Relaxed structures from a DFT study of NBN adsorbed on Ru(0001)

They can include metastable forms and reference structures, such as a clean host or a free molecule. Learned potentials proposed many of the starting structures, and made any amorphous part.

A slab (BN2Ru64), relaxed in rev-vdW-DF2 with the first 32 atoms held:
67
Lattice="10.8425 0 0 -5.4212 9.3898 0 0 0 22.5" pbc="T T F"
Ru 0 1.565 6
Ru 2.711 1.565 6
Ru 5.421 1.565 6
Ru 8.132 1.565 6
Ru -1.355 3.912 6
Ru 1.355 3.912 6
Ru 4.066 3.912 6
Ru 6.777 3.912 6
Ru -2.711 6.26 6
Ru 0 6.26 6
Ru 2.711 6.26 6
Ru 5.421 6.26 6
Ru -4.066 8.607 6
Ru -1.355 8.607 6
Ru 1.355 8.607 6
Ru 4.066 8.607 6
Ru 1.355 0.783 8.138
Ru 4.066 0.783 8.138
Ru 6.777 0.783 8.138
Ru 9.487 0.783 8.138
Ru 0 3.13 8.138
Ru 2.711 3.13 8.138
Ru 5.421 3.13 8.138
Ru 8.132 3.13 8.138
Ru -1.355 5.477 8.138
Ru 1.355 5.477 8.138
Ru 4.066 5.477 8.138
Ru 6.777 5.477 8.138
Ru -2.711 7.825 8.138
Ru 0 7.825 8.138
Ru 2.711 7.825 8.138
Ru 5.421 7.825 8.138
Ru 2.724 1.557 10.243
Ru 1.36 3.915 10.241
Ru 4.102 3.929 10.238
Ru 5.413 1.549 10.287
Ru -0.002 1.556 10.296
Ru 8.134 1.564 10.271
Ru -1.345 3.911 10.265
Ru 6.795 3.906 10.268
Ru -2.714 6.252 10.269
Ru 0.02 6.253 10.293
Ru 2.695 6.253 10.284
Ru 5.432 6.268 10.266
Ru -4.056 8.607 10.265
Ru -1.347 8.614 10.293
Ru 1.359 8.602 10.27
Ru 4.071 8.597 10.272
Ru 6.756 0.777 12.33
Ru 9.476 0.768 12.337
Ru 8.153 3.123 12.333
Ru 2.801 3.186 12.305
Ru 5.452 3.152 12.319
Ru -1.388 5.501 12.324
Ru 4.101 5.488 12.315
Ru 6.766 5.467 12.327
Ru -2.708 7.775 12.326
Ru 0.003 7.823 12.34
Ru 2.696 7.802 12.331
Ru 5.432 7.843 12.332
Ru 1.281 0.716 12.42
Ru 4.08 0.772 12.434
Ru -0.087 3.095 12.42
Ru 1.357 5.489 12.439
N 2.652 1.562 13.713
N 1.324 3.851 13.724
B 1.575 2.466 13.94

A slab (BN2Ru64), relaxed in rev-vdW-DF2 with the first 32 atoms held:
67
Lattice="10.8425 0 0 -5.4212 9.3898 0 0 0 22.5" pbc="T T F"
Ru 0 1.565 6
Ru 2.711 1.565 6
Ru 5.421 1.565 6
Ru 8.132 1.565 6
Ru -1.355 3.912 6
Ru 1.355 3.912 6
Ru 4.066 3.912 6
Ru 6.777 3.912 6
Ru -2.711 6.26 6
Ru 0 6.26 6
Ru 2.711 6.26 6
Ru 5.421 6.26 6
Ru -4.066 8.607 6
Ru -1.355 8.607 6
Ru 1.355 8.607 6
Ru 4.066 8.607 6
Ru 1.355 0.783 8.138
Ru 4.066 0.783 8.138
Ru 6.777 0.783 8.138
Ru 9.487 0.783 8.138
Ru 0 3.13 8.138
Ru 2.711 3.13 8.138
Ru 5.421 3.13 8.138
Ru 8.132 3.13 8.138
Ru -1.355 5.477 8.138
Ru 1.355 5.477 8.138
Ru 4.066 5.477 8.138
Ru 6.777 5.477 8.138
Ru -2.711 7.825 8.138
Ru 0 7.825 8.138
Ru 2.711 7.825 8.138
Ru 5.421 7.825 8.138
Ru -1.357 3.913 10.242
Ru 6.783 3.917 10.245
Ru -2.711 6.252 10.245
Ru 0.003 1.537 10.257
Ru 2.714 1.563 10.267
Ru 5.433 1.563 10.266
Ru 8.138 1.57 10.284
Ru 1.381 3.924 10.257
Ru 4.075 3.907 10.272
Ru -0.002 6.252 10.284
Ru 2.715 6.26 10.281
Ru 5.424 6.258 10.276
Ru -4.057 8.602 10.272
Ru -1.348 8.598 10.266
Ru 1.372 8.598 10.275
Ru 4.069 8.604 10.281
Ru 1.388 0.763 12.325
Ru 4.069 0.781 12.323
Ru 6.735 0.757 12.335
Ru 0.112 3.065 12.335
Ru 2.744 3.111 12.325
Ru 5.467 3.13 12.324
Ru 4.071 5.465 12.331
Ru 6.775 5.478 12.317
Ru -2.688 7.785 12.324
Ru 2.717 7.821 12.337
Ru 5.434 7.827 12.331
Ru 0.002 7.874 12.335
Ru 9.478 0.811 12.42
Ru 8.087 3.097 12.425
Ru -1.349 5.533 12.425
Ru 1.326 5.47 12.42
N 9.422 2.396 13.837
N -0.073 4.729 13.837
B -1.063 3.745 14
